Relaxed structures from a DFT study of Ru on Al's site in YAl3N4 (Cm)

They can include metastable forms and reference structures, such as a clean host or a free molecule. Learned potentials proposed many of the starting structures, and made any amorphous part.

A periodic cell (Al26N36RuY9, charge +2, atomic moments summing to 0.9 μB), relaxed in r2SCAN:
72
Lattice="0 -9.8123 0 9.1326 0 5.0285 -8.6343 -4.9061 5.0669" pbc="T T T"
Y 0.009 -6.53 0.008
Y 0.007 -3.266 0.007
N 0.154 -8.182 1.337
N 0.152 -1.614 1.336
N 0.138 -4.898 1.359
Al 1.866 -8.172 2.066
Al 1.861 -4.897 2.058
Al 1.865 -1.622 2.066
Al -1.347 -8.183 2.434
Al -1.372 -4.898 2.421
Al -1.346 -1.612 2.435
Al 4.571 -9.801 2.543
N -1.226 -9.804 3.427
N 4.681 -8.14 3.436
N -1.255 -6.539 3.425
N 4.707 -4.896 3.415
N -1.256 -3.26 3.426
N 4.679 -1.649 3.438
N 1.271 -8.17 3.939
N 1.281 -4.897 3.935
N 1.267 -1.626 3.938
N -4.632 -9.803 3.961
N 7.121 -9.805 3.953
N -4.626 -6.53 3.979
N -4.629 -3.265 3.977
Al 0.402 -6.536 4.313
Al 0.4 -3.261 4.317
Al 0.38 -9.804 4.449
Al -5.509 -11.426 4.496
Al -5.509 -8.18 4.498
Al 6.269 -8.11 4.475
Al -5.513 -4.898 4.509
Al 6.304 -4.898 4.469
Al 6.269 -1.685 4.475
Y -2.715 -9.799 5.034
Y 9.093 -9.804 5.02
Y 3.216 -4.901 5.035
Y 3.18 -11.448 5.054
Y 3.185 -8.164 5.055
Y -2.706 -6.501 5.071
Y -2.71 -3.286 5.07
N -2.577 -11.455 6.382
N 3.348 -9.806 6.381
N -2.578 -8.144 6.383
N 3.375 -6.527 6.389
N 3.375 -3.273 6.387
N -5.822 -11.436 6.514
N 0.093 -9.802 6.52
N -5.822 -8.17 6.516
N 6.025 -8.172 6.482
N -5.762 -4.897 6.53
N -2.476 -4.894 6.549
N 6.02 -4.897 6.491
N 6.026 -1.622 6.481
N 0.123 -13.044 6.552
N 0.122 -6.562 6.56
Al 5.053 -9.804 7.118
Al 5.079 -6.531 7.129
Al 5.078 -3.265 7.129
Al -0.911 -11.371 7.173
Al -0.912 -8.233 7.175
Ru -0.664 -4.896 7.164
Al -4.072 -11.428 7.498
Al 1.887 -9.803 7.508
Al -4.072 -8.175 7.5
Al 1.993 -6.547 7.573
Al 1.995 -3.248 7.573
N 2.01 -11.43 8.497
N 2.011 -8.177 8.498
N 1.997 -4.897 8.5
N -1.434 -11.43 9.016
N -1.436 -8.177 9.018

A periodic cell (Al26N36RuY9, charge +2, atomic moments summing to 2.6 μB), relaxed in r2SCAN:
72
Lattice="0 -9.8123 0 9.1326 0 5.0285 -8.6343 -4.9061 5.0669" pbc="T T T"
Y -0.018 -9.804 0.06
N 0.142 -4.898 1.347
N 0.151 -8.161 1.355
N 0.149 -1.637 1.355
Al 1.86 -8.156 2.082
Al 1.86 -4.897 2.064
Al 1.858 -1.64 2.081
Al -1.355 -4.899 2.43
Al 4.501 -9.801 2.541
Al -1.346 -8.169 2.452
Al -1.345 -1.628 2.454
N -1.226 -9.805 3.429
N 4.693 -8.152 3.438
N -1.244 -6.533 3.442
N 4.724 -4.896 3.401
N -1.247 -3.268 3.444
N 4.69 -1.637 3.439
N 1.283 -8.172 3.94
N 1.293 -4.898 3.925
N 1.278 -1.625 3.94
N -4.636 -9.803 3.961
N 7.122 -9.802 4.019
N -4.63 -6.519 3.98
N -4.633 -3.275 3.979
Al 0.389 -9.804 4.443
Al 0.412 -6.531 4.373
Al 0.41 -3.268 4.373
Al -5.515 -11.433 4.485
Al -5.514 -8.172 4.487
Al 6.271 -8.103 4.508
Al -5.536 -4.899 4.496
Al 6.318 -4.897 4.456
Al 6.269 -1.689 4.507
Y -2.715 -9.799 5.036
Y 3.226 -4.9 5.02
Y 3.183 -11.454 5.061
Y -8.622 -11.441 5.069
Y -8.624 -8.169 5.068
Y 3.188 -8.159 5.061
Y -2.705 -6.49 5.065
Y -2.711 -3.294 5.065
N -2.566 -11.466 6.372
N 3.356 -9.806 6.378
N -2.568 -8.132 6.373
N 0.153 -6.543 6.446
N 3.381 -6.516 6.389
N 0.155 -3.255 6.446
N 3.381 -3.284 6.388
N -5.816 -11.437 6.51
N 0.101 -9.801 6.51
N -5.816 -8.169 6.511
N 6.024 -8.161 6.5
N -5.791 -4.898 6.526
N 6.036 -4.897 6.487
N 6.026 -1.634 6.5
N -2.506 -4.893 6.586
Al -0.886 -11.394 7.15
Al 5.057 -9.804 7.123
Al 5.079 -6.52 7.13
Al 5.078 -3.276 7.13
Al -0.888 -8.209 7.15
Ru -0.766 -4.897 7.231
Al -4.061 -11.431 7.491
Al 1.888 -9.803 7.497
Al -4.062 -8.171 7.492
Al 1.955 -6.539 7.527
Al 1.956 -3.256 7.529
N 2.002 -11.44 8.476
N 2.003 -8.167 8.476
N 1.944 -4.898 8.49
N -1.427 -11.441 9.004
N -1.429 -8.163 9.004

A periodic cell (Al26N36RuY9, charge -3, atomic moments summing to 1.8 μB), relaxed in r2SCAN:
72
Lattice="0 -9.8123 0 9.1326 0 5.0285 -8.6343 -4.9061 5.0669" pbc="T T T"
N 0.095 -8.19 1.275
N 0.176 -4.915 1.283
N 0.097 -1.641 1.278
N 2.612 -9.817 1.612
Al 1.873 -4.914 2.041
Al 1.775 -8.2 2.062
Al 1.778 -1.625 2.065
Al -1.361 -8.192 2.399
Al -1.321 -4.917 2.392
Al -1.361 -1.639 2.398
Al 4.358 -9.82 2.491
N -1.185 -6.546 3.346
N -1.19 -3.288 3.344
N -1.224 -9.823 3.43
N 4.682 -4.912 3.449
N 4.683 -8.179 3.46
N 4.68 -1.648 3.464
N -4.647 -9.821 3.934
N 1.273 -8.199 3.893
N 1.319 -4.911 3.893
N 1.275 -1.627 3.894
N -4.405 -12.962 3.982
N 7.167 -9.821 4.022
N -4.401 -6.684 3.984
Al 0.395 -9.82 4.438
Al 6.326 -8.213 4.441
Al 0.423 -6.569 4.382
Al 0.417 -3.257 4.38
Al 6.326 -1.616 4.444
Al -5.449 -11.486 4.453
Al -5.452 -8.158 4.453
Al 6.315 -4.913 4.456
Al -5.098 -4.915 4.74
Y -2.746 -9.817 5.025
Y 3.159 -8.159 5.061
Y 3.204 -4.92 5.084
Y 3.156 -1.678 5.066
Y -2.442 -6.502 5.194
Y -2.443 -3.321 5.197
N -3.541 -4.914 5.958
N 0.189 -12.791 6.287
N 0.202 -6.842 6.296
N -2.577 -11.404 6.439
N 3.363 -9.824 6.358
N -2.575 -8.228 6.441
N 3.42 -6.546 6.415
N 3.421 -3.294 6.416
N -5.822 -11.469 6.516
N 0.135 -9.818 6.521
N -5.823 -8.171 6.515
N 6.022 -8.195 6.481
N 6.055 -4.917 6.474
N 6.024 -1.635 6.48
Al -0.836 -11.401 7.119
Al 5.07 -9.822 7.097
Al -0.833 -8.233 7.119
Ru -0.259 -4.905 7.082
Al 5.122 -6.573 7.174
Al 5.123 -3.26 7.173
Al -4.071 -11.466 7.515
Al 1.915 -9.824 7.509
Al -4.071 -8.172 7.516
Al 1.927 -6.444 7.538
Al 1.932 -3.399 7.544
N 2.057 -11.483 8.469
N 2.055 -8.167 8.469
N 2.402 -4.926 8.68
N -1.427 -11.445 8.995
N -1.426 -8.193 8.996
Y 0.524 -11.464 10.036
Y 0.524 -8.176 10.038
Y 0.603 -4.918 9.959

A periodic cell (Al53N72RuY18, charge -1, atomic moments summing to 1.8 μB), relaxed in r2SCAN:
144
Lattice="-6.4205 -3.2708 -10.0826 -5.9223 -11.4476 0.0128 -11.8446 6.5415 0.0256" pbc="T T T"
Y -12.359 -8.177 -10.065
Y -18.25 -3.279 -10.053
Y -18.251 0 -10.055
Y -18.165 -9.77 -9.98
Y -18.153 -6.574 -9.969
N -15.329 -10.055 -8.768
N -15.323 -6.3 -8.769
N -12.189 -13.09 -8.725
N -12.18 -9.819 -8.736
N -12.179 -6.536 -8.735
N -18.115 -4.893 -8.68
N -12.205 -3.267 -8.735
N -18.119 -1.634 -8.708
N -12.205 -0.005 -8.707
N -18.108 1.637 -8.707
N -21.352 -8.173 -8.555
N -18.095 -8.177 -8.556
N -9.521 -8.179 -8.604
N -21.365 -4.904 -8.569
N -9.522 -4.917 -8.607
N -15.447 -3.222 -8.609
N -9.531 -1.682 -8.619
N -15.449 0.009 -8.599
Al -10.493 -9.811 -7.994
Al -22.327 -6.539 -7.95
Al -10.492 -6.545 -7.993
Al -16.384 -4.872 -7.981
Al -10.499 -3.288 -7.994
Al -16.409 -1.619 -7.971
Al -10.476 -0.031 -8.005
Al -16.399 1.641 -7.962
Ru -16.177 -8.17 -7.788
Al -13.712 -9.861 -7.681
Al -13.707 -6.492 -7.674
Al -19.607 -4.898 -7.583
Al -7.753 -4.909 -7.63
Al -13.686 -3.26 -7.62
Al -19.601 -1.634 -7.6
Al -7.763 -1.65 -7.64
Al -13.691 -0.003 -7.6
Al -19.593 -8.173 -7.501
N -13.652 -8.178 -6.733
N -13.565 -11.465 -6.642
N -19.524 -6.497 -6.561
N -7.639 -6.541 -6.639
N -13.565 -4.893 -6.629
N -19.48 -3.256 -6.603
N -7.636 -3.276 -6.647
N -13.563 -1.642 -6.62
N -13.611 1.598 -6.577
N -11.092 -9.798 -6.133
N -11.091 -6.553 -6.13
N -16.972 -4.894 -6.088
N -11.063 -3.28 -6.123
N -16.973 -1.628 -6.098
N -5.148 -1.631 -6.13
N -11.075 -0.01 -6.115
N -16.991 1.636 -6.102
N -17.171 -8.176 -5.862
Al -11.962 -11.442 -5.618
Al -12.008 -8.176 -5.647
Al -6.026 -6.543 -5.612
Al -11.957 -4.908 -5.605
Al -17.862 -3.266 -5.583
Al -6.03 -3.27 -5.622
Al -11.948 -1.643 -5.599
Al -17.912 -6.504 -5.529
Al -11.999 1.603 -5.544
Y -15.131 -8.158 -5.052
Y -9.144 0.021 -5.052
Y -9.161 -9.822 -5.047
Y -9.159 -6.547 -5.048
Y -15.042 -4.91 -5
Y -9.136 -3.266 -5.043
Y -15.045 -1.651 -4.996
Y -3.247 -1.635 -5.003
Y -15.093 1.62 -4.971
N -8.991 -11.431 -3.668
N -8.983 -8.186 -3.711
N -14.897 -6.548 -3.654
N -8.977 -4.912 -3.706
N -8.99 -1.62 -3.713
N -8.998 1.653 -3.7
N -12.241 -8.176 -3.585
N -6.302 -6.55 -3.575
N -12.229 -4.91 -3.563
N -14.881 -3.28 -3.635
N -6.308 -3.266 -3.584
N -12.237 -1.639 -3.552
N -14.908 -0.024 -3.64
N -6.314 0.015 -3.597
N -14.906 3.267 -3.64
N -18.174 -6.514 -3.477
N -18.14 -3.279 -3.542
N -12.26 1.61 -3.494
Al -7.272 -8.197 -2.974
Al -7.273 -4.911 -2.961
Al -7.277 -1.613 -2.982
Al -7.293 1.655 -2.966
Al -13.187 -6.547 -2.916
Al -19.133 -4.899 -2.899
Al -13.172 -3.277 -2.893
Al -13.205 -0.013 -2.898
Al -13.202 3.269 -2.906
Al -10.471 -8.177 -2.595
Al -10.459 -4.908 -2.587
Al -4.551 -3.273 -2.566
Al -10.465 -1.63 -2.585
Al -4.558 0.008 -2.582
Al -10.468 1.643 -2.57
Al -16.381 -6.535 -2.545
Al -16.371 -3.28 -2.54
Al -16.388 -0.021 -2.534
N -10.351 -9.805 -1.594
N -10.34 -6.547 -1.616
N -4.427 -4.914 -1.586
N -10.338 -3.269 -1.615
N -4.429 -1.63 -1.593
N -10.341 0.003 -1.592
N -10.326 3.28 -1.575
N -16.22 -4.906 -1.545
N -16.246 -1.655 -1.545
N -7.825 -8.218 -1.14
N -7.838 -4.907 -1.111
N -7.829 -1.593 -1.148
N -1.925 -0.005 -1.074
N -7.843 1.65 -1.093
N -13.697 -6.537 -1.024
N -13.69 -3.273 -1.006
N -13.769 -0.008 -1.032
N -13.773 3.268 -1.038
Al -8.734 -9.819 -0.571
Al -8.708 -6.583 -0.614
Al -2.81 -4.912 -0.555
Al -8.707 -3.232 -0.617
Al -2.815 -1.638 -0.561
Al -8.725 0.016 -0.583
Al -8.706 3.29 -0.553
Al -14.603 -4.905 -0.512
Al -14.629 -1.653 -0.512
Y -5.936 -8.183 0.007
Y -17.751 -4.912 0.034
Y -5.95 -1.634 0.003
Y -5.925 1.651 0.004

A periodic cell (Al53N72RuY18, charge +1), relaxed in r2SCAN:
144
Lattice="-6.4205 -3.2708 -10.0826 -5.9223 -11.4476 0.0128 -11.8446 6.5415 0.0256" pbc="T T T"
Y -18.255 -9.779 -10.031
Y -18.249 -6.576 -10.025
N -12.184 -13.089 -8.727
N -12.171 -9.818 -8.737
N -12.169 -6.533 -8.735
N -18.113 -4.921 -8.711
N -12.19 -3.259 -8.727
N -18.113 -1.643 -8.716
N -12.196 0.019 -8.725
N -18.106 1.635 -8.716
N -15.375 -9.88 -8.609
N -21.337 -8.178 -8.58
N -18.073 -8.18 -8.575
N -9.517 -8.178 -8.613
N -15.374 -6.473 -8.611
N -21.363 -4.906 -8.591
N -9.517 -4.904 -8.616
N -15.443 -3.266 -8.605
N -9.522 -1.636 -8.615
N -15.445 -0.002 -8.612
Al -10.472 -9.811 -7.99
Ru -16.225 -8.178 -7.954
Al -22.324 -6.54 -7.957
Al -10.469 -6.54 -7.99
Al -16.423 -4.853 -7.954
Al -10.484 -3.277 -7.986
Al -16.411 -1.628 -7.974
Al -10.506 -0.051 -7.968
Al -16.404 1.632 -7.972
Al -13.602 -9.839 -7.588
Al -13.601 -6.513 -7.586
Al -19.611 -4.896 -7.605
Al -7.747 -4.908 -7.634
Al -13.671 -3.265 -7.617
Al -19.596 -1.636 -7.608
Al -7.745 -1.644 -7.631
Al -13.694 -0.008 -7.618
Al -19.619 -8.178 -7.515
N -13.575 -8.176 -6.656
N -13.546 -11.464 -6.622
N -19.512 -6.514 -6.596
N -7.634 -6.543 -6.648
N -13.544 -4.889 -6.617
N -19.475 -3.268 -6.618
N -7.632 -3.274 -6.65
N -13.553 -1.637 -6.632
N -13.594 1.607 -6.607
N -11.069 -9.807 -6.122
N -17.085 -8.177 -6.07
N -11.069 -6.543 -6.121
N -16.972 -4.9 -6.098
N -11.048 -3.271 -6.116
N -16.973 -1.633 -6.106
N -5.137 -1.637 -6.132
N -11.058 -0.006 -6.112
N -16.987 1.634 -6.111
Al -11.939 -11.453 -5.594
Al -11.95 -8.175 -5.596
Al -17.909 -6.495 -5.569
Al -11.935 -4.898 -5.591
Al -17.865 -3.26 -5.585
Al -6.023 -3.273 -5.624
Al -11.945 -1.646 -5.597
Al -17.866 -0.002 -5.595
Al -11.991 1.589 -5.581
Y -15.102 -8.172 -5.054
Y -9.136 -9.808 -5.037
Y -9.135 -6.541 -5.038
Y -15.041 -4.901 -5.003
Y -9.119 -3.271 -5.029
Y -15.046 -1.638 -5.013
Y -3.231 -1.631 -5.017
Y -9.124 -0.011 -5.025
Y -15.084 1.625 -4.995
N -8.989 -11.432 -3.677
N -8.99 -8.174 -3.686
N -14.905 -6.557 -3.681
N -8.992 -4.911 -3.68
N -14.898 -3.27 -3.658
N -8.986 -1.64 -3.676
N -14.908 -0.011 -3.66
N -8.99 1.65 -3.705
N -14.909 3.268 -3.661
N -12.235 -8.178 -3.568
N -6.314 -6.545 -3.576
N -12.239 -4.91 -3.56
N -6.316 -3.271 -3.579
N -12.238 -1.636 -3.561
N -6.315 0.005 -3.577
N -12.241 1.634 -3.558
N -18.164 -6.536 -3.546
N -18.155 -3.271 -3.549
Al -7.277 -8.182 -2.961
Al -7.272 -4.91 -2.963
Al -7.272 -1.63 -2.958
Al -7.287 1.642 -2.958
Al -13.202 -6.552 -2.934
Al -19.129 -4.897 -2.916
Al -13.194 -3.271 -2.922
Al -13.205 -0.004 -2.925
Al -13.206 3.271 -2.927
Al -10.478 -8.185 -2.583
Al -16.387 -6.544 -2.565
Al -10.485 -4.908 -2.586
Al -16.387 -3.273 -2.56
Al -4.549 -3.275 -2.582
Al -10.479 -1.63 -2.581
Al -16.391 -0.009 -2.555
Al -4.549 0.004 -2.582
Al -10.465 1.641 -2.58
N -10.352 -9.81 -1.586
N -10.368 -6.545 -1.589
N -16.256 -4.911 -1.575
N -4.427 -4.911 -1.6
N -10.367 -3.271 -1.588
N -16.262 -1.644 -1.571
N -4.423 -1.636 -1.606
N -10.348 0.004 -1.596
N -10.346 3.273 -1.592
N -7.844 -8.18 -1.09
N -13.747 -6.542 -1.057
N -7.844 -4.906 -1.09
N -7.84 -1.631 -1.087
N -13.766 0.001 -1.059
N -1.924 0.003 -1.087
N -7.849 1.635 -1.089
N -13.767 3.27 -1.06
N -13.742 -3.273 -1.048
Al -8.737 -9.814 -0.567
Al -8.724 -6.549 -0.646
Al -2.812 -4.906 -0.573
Al -8.723 -3.262 -0.644
Al -2.809 -1.636 -0.576
Al -8.734 0.004 -0.574
Al -8.731 3.272 -0.569
Al -14.646 -4.907 -0.55
Al -14.648 -1.637 -0.545
Y -5.917 -8.185 0.005
Y -17.762 -4.912 0.031
Y -5.918 -4.904 0.01
Y -5.911 -1.623 0.006
Y -11.839 -0.005 0.02
Y -5.928 1.646 0.006
Y -11.841 3.267 0.022

A periodic cell (Al53N72RuY18, charge +3, atomic moments summing to 1.7 μB), relaxed in r2SCAN:
144
Lattice="-6.4205 -3.2708 -10.0826 -5.9223 -11.4476 0.0128 -11.8446 6.5415 0.0256" pbc="T T T"
Y -12.328 -4.895 -10.067
Y -18.27 -3.275 -10.056
Y -12.341 -1.631 -10.066
Y -18.257 -0.005 -10.052
Y -18.247 -9.772 -10.028
Y -18.249 -6.573 -10.03
N -12.176 -13.078 -8.729
N -12.171 -9.804 -8.741
N -12.169 -6.547 -8.737
N -18.102 -4.94 -8.711
N -12.182 -3.261 -8.717
N -18.102 -1.647 -8.709
N -12.181 0.038 -8.726
N -18.095 1.641 -8.716
N -21.31 -8.174 -8.577
N -9.509 -8.175 -8.618
N -21.35 -4.901 -8.581
N -9.514 -4.903 -8.62
N -15.436 -3.285 -8.586
N -9.517 -1.62 -8.61
N -15.427 -0.003 -8.593
N -15.438 -9.786 -8.524
N -17.985 -8.173 -8.537
N -15.436 -6.563 -8.523
Al -10.462 -9.801 -7.998
Al -22.323 -6.524 -7.961
Al -10.456 -6.543 -7.999
Al -10.475 -3.283 -7.979
Al -16.406 -1.627 -7.963
Al -16.403 1.624 -7.972
Ru -16.247 -8.174 -7.891
Al -16.445 -4.814 -7.917
Al -10.521 -0.088 -7.935
Al -19.605 -4.895 -7.607
Al -7.741 -4.904 -7.636
Al -13.661 -3.26 -7.607
Al -19.589 -1.633 -7.604
Al -7.733 -1.642 -7.628
Al -13.683 -0.007 -7.619
Al -13.501 -9.827 -7.507
Al -19.654 -8.175 -7.52
Al -13.503 -6.522 -7.508
N -7.622 -3.269 -6.653
N -13.539 -11.464 -6.612
N -13.569 -8.175 -6.603
N -19.441 -6.541 -6.61
N -7.633 -6.538 -6.65
N -13.54 -4.887 -6.609
N -19.47 -3.276 -6.617
N -13.538 -1.625 -6.628
N -13.52 1.639 -6.621
N -11.091 -9.809 -6.129
N -16.969 -8.173 -6.093
N -11.088 -6.543 -6.127
N -16.969 -4.884 -6.079
N -11.037 -3.267 -6.107
N -16.971 -1.632 -6.101
N -5.115 -1.637 -6.134
N -11.046 -0.014 -6.097
N -16.968 1.634 -6.112
Al -11.925 -11.47 -5.579
Al -11.923 -8.176 -5.553
Al -11.925 -4.884 -5.582
Al -6.008 -3.273 -5.633
Al -17.869 -3.242 -5.568
Al -11.94 -1.654 -5.579
Al -17.862 0.001 -5.602
Al -17.888 -6.451 -5.528
Al -11.966 1.553 -5.54
Y -9.141 -9.808 -5.045
Y -9.136 -6.538 -5.049
Y -15.029 -4.893 -4.988
Y -9.103 -3.268 -5.031
Y -15.046 -1.634 -5.014
Y -9.108 -0.017 -5.009
Y -15.058 1.634 -5.01
Y -15.047 4.908 -5.007
Y -15.012 -8.177 -4.94
N -8.985 -11.436 -3.69
N -9.001 -8.169 -3.69
N -8.995 -4.913 -3.676
N -8.982 -1.648 -3.658
N -14.902 0.004 -3.669
N -8.978 1.618 -3.663
N -14.9 3.27 -3.671
N -12.261 -8.181 -3.561
N -18.149 -6.535 -3.556
N -14.897 -6.53 -3.638
N -6.311 -6.544 -3.585
N -12.251 -4.899 -3.564
N -14.901 -3.26 -3.648
N -6.309 -3.275 -3.59
N -12.239 -1.633 -3.559
N -6.314 -0.009 -3.574
N -12.219 1.64 -3.569
N -18.16 -3.261 -3.546
Al -7.278 -8.176 -2.975
Al -7.254 -4.911 -2.998
Al -7.258 -1.641 -2.956
Al -13.189 -6.532 -2.91
Al -19.132 -4.883 -2.916
Al -13.199 -3.257 -2.919
Al -13.206 -0.004 -2.925
Al -7.271 1.613 -2.924
Al -13.201 3.272 -2.927
Al -10.494 -8.195 -2.595
Al -10.514 -4.901 -2.621
Al -16.393 -3.262 -2.554
Al -4.54 -3.27 -2.588
Al -10.492 -1.618 -2.588
Al -16.384 -0.002 -2.559
Al -4.542 -0.001 -2.588
Al -10.458 1.633 -2.55
Al -16.387 -6.533 -2.538
N -10.364 -9.809 -1.593
N -10.397 -6.54 -1.605
N -16.259 -4.899 -1.564
N -4.425 -4.904 -1.603
N -10.388 -3.273 -1.596
N -16.262 -1.634 -1.567
N -4.427 -1.634 -1.607
N -10.35 -0.005 -1.579
N -10.333 3.275 -1.584
N -7.861 -8.167 -1.095
N -7.853 -4.907 -1.12
N -7.843 -1.646 -1.075
N -13.765 0.003 -1.067
N -1.935 0.013 -1.096
N -7.845 1.623 -1.063
N -13.76 3.276 -1.07
N -13.731 -6.538 -1.035
N -13.733 -3.269 -1.038
Al -8.725 -6.539 -0.77
Al -8.719 -3.271 -0.756
Al -8.748 -9.81 -0.575
Al -14.653 -4.901 -0.551
Al -2.809 -1.634 -0.583
Al -8.739 -0.006 -0.555
Al -14.65 1.641 -0.556
Al -14.65 -1.628 -0.544
Al -8.725 3.267 -0.548
Y -5.932 -11.444 0.007
Y -5.926 -8.177 0.003
Y -5.925 -4.904 -0.003

A periodic cell (Al53N72RuY18, charge -3, atomic moments summing to 1.8 μB), relaxed in r2SCAN:
144
Lattice="-6.4205 -3.2708 -10.0826 -5.9223 -11.4476 0.0128 -11.8446 6.5415 0.0256" pbc="T T T"
Y -12.49 -11.35 -9.994
Y -12.512 -8.255 -9.979
Y -18.11 -6.7 -9.984
N -14.457 -9.678 -9.064
N -15.159 -6.27 -8.826
N -18.072 -1.689 -8.766
N -12.374 -0.182 -8.753
N -18.108 1.636 -8.755
N -12.17 -13.046 -8.744
N -11.858 -9.816 -8.678
N -18.202 -8.369 -8.693
N -12.087 -6.586 -8.738
N -18.023 -4.989 -8.72
N -12.201 -3.346 -8.748
N -15.414 -3.229 -8.652
N -21.392 -8.189 -8.583
N -9.38 -8.155 -8.575
N -21.236 -4.949 -8.557
N -9.489 -4.895 -8.597
N -9.553 -1.616 -8.588
N -15.495 -0.006 -8.625
Ru -16.128 -9.057 -8.254
Al -10.251 -9.817 -7.952
Al -10.418 -6.561 -7.989
Al -22.297 -6.527 -7.969
Al -16.284 -4.937 -8.043
Al -10.506 -3.282 -8.006
Al -16.388 -1.655 -8.006
Al -16.411 1.636 -7.988
Al -10.72 -0.033 -7.914
Al -13.625 -6.537 -7.67
Al -7.725 -4.895 -7.657
Al -13.352 -9.778 -7.564
Al -19.598 -8.255 -7.561
Al -19.507 -4.98 -7.614
Al -13.682 -3.304 -7.63
Al -19.508 -1.644 -7.618
Al -7.738 -1.6 -7.647
Al -13.778 -0.066 -7.605
N -7.569 -6.542 -6.683
N -19.409 -3.308 -6.664
N -7.594 -3.253 -6.686
N -13.434 -11.447 -6.62
N -13.384 -8.134 -6.62
N -19.47 -6.573 -6.602
N -13.528 -4.929 -6.634
N -13.638 -1.713 -6.596
N -13.666 1.541 -6.579
N -10.949 -9.81 -6.068
N -10.976 -6.516 -6.113
N -16.908 -4.952 -6.122
N -11.084 -3.278 -6.133
N -16.967 -1.652 -6.13
N -5.072 -1.636 -6.139
N -16.983 1.64 -6.128
N -11.216 -0.096 -6.04
N -17.159 -8.264 -5.902
Al -11.868 -11.441 -5.582
Al -11.85 -8.151 -5.566
Al -17.858 -6.593 -5.588
Al -11.921 -4.922 -5.615
Al -17.811 -3.319 -5.626
Al -5.997 -3.244 -5.647
Al -12.026 -1.699 -5.555
Al -17.838 -0.004 -5.612
Al -12.038 1.579 -5.551
Y -15.11 -8.168 -5.241
Y -9.178 0.085 -5.196
Y -9.058 -6.524 -5.069
Y -9.133 -3.193 -5.116
Y -9.025 -9.846 -5.037
Y -14.993 -4.895 -5
Y -15.085 -1.641 -4.96
Y -15.016 4.892 -4.991
Y -15.113 1.625 -4.95
N -8.966 -8.181 -3.755
N -8.979 -4.833 -3.801
N -9.009 -1.529 -3.796
N -9.016 1.687 -3.789
N -8.982 -11.46 -3.65
N -14.912 -6.598 -3.735
N -12.204 -8.169 -3.568
N -6.308 -6.53 -3.617
N -12.258 -4.901 -3.592
N -18.145 -3.287 -3.582
N -14.909 -3.27 -3.611
N -6.295 -3.214 -3.644
N -14.955 -0.01 -3.602
N -6.287 0.041 -3.6
N -14.932 3.273 -3.617
N -18.188 -6.53 -3.496
N -12.288 -1.649 -3.537
N -12.309 1.602 -3.487
Al -7.262 -8.191 -2.995
Al -13.207 -6.562 -2.964
Al -7.261 -4.828 -3.046
Al -7.296 -1.555 -3.042
Al -7.313 1.677 -3.025
Al -19.121 -4.916 -2.893
Al -13.192 -3.274 -2.877
Al -13.242 -0.009 -2.881
Al -13.217 3.264 -2.898
Al -10.452 -4.865 -2.655
Al -10.44 -8.164 -2.626
Al -16.378 -6.556 -2.594
Al -10.475 -1.594 -2.637
Al -4.556 0.016 -2.581
Al -10.482 1.659 -2.632
Al -4.579 -6.545 -2.507
Al -16.4 -3.277 -2.521
Al -4.571 -3.258 -2.535
N -10.321 -6.502 -1.725
N -10.349 -3.225 -1.676
N -10.346 -9.781 -1.606
N -16.226 -4.927 -1.58
N -4.449 -1.605 -1.559
N -10.375 0.03 -1.628
N -10.353 3.275 -1.607
N -4.498 -4.897 -1.521
N -16.323 -1.662 -1.489
N -7.832 -4.782 -1.286
N -7.871 -8.199 -1.215
N -7.846 -1.54 -1.229
N -7.881 1.661 -1.158
N -13.744 -6.549 -1.091
N -1.92 0.015 -1.063
N -13.694 -3.277 -1.002
N -13.81 -0.012 -1.02
N -13.799 3.274 -1.034
Al -8.681 -6.452 -0.744
Al -8.702 -3.194 -0.676
Al -8.741 -9.777 -0.592
Al -8.751 0.028 -0.638
Al -8.732 3.287 -0.591
Al -14.595 -4.922 -0.524
Al -2.847 -4.908 -0.52
Al -14.658 -1.672 -0.488
Al -2.821 -1.619 -0.542
Y -5.971 1.52 -0.062
Y -11.752 -6.668 -0.001
Y -17.728 -4.873 0.023
Y -6.015 -1.715 0.002
Y -11.847 -0.086 0.009
Y -11.843 3.243 0.006
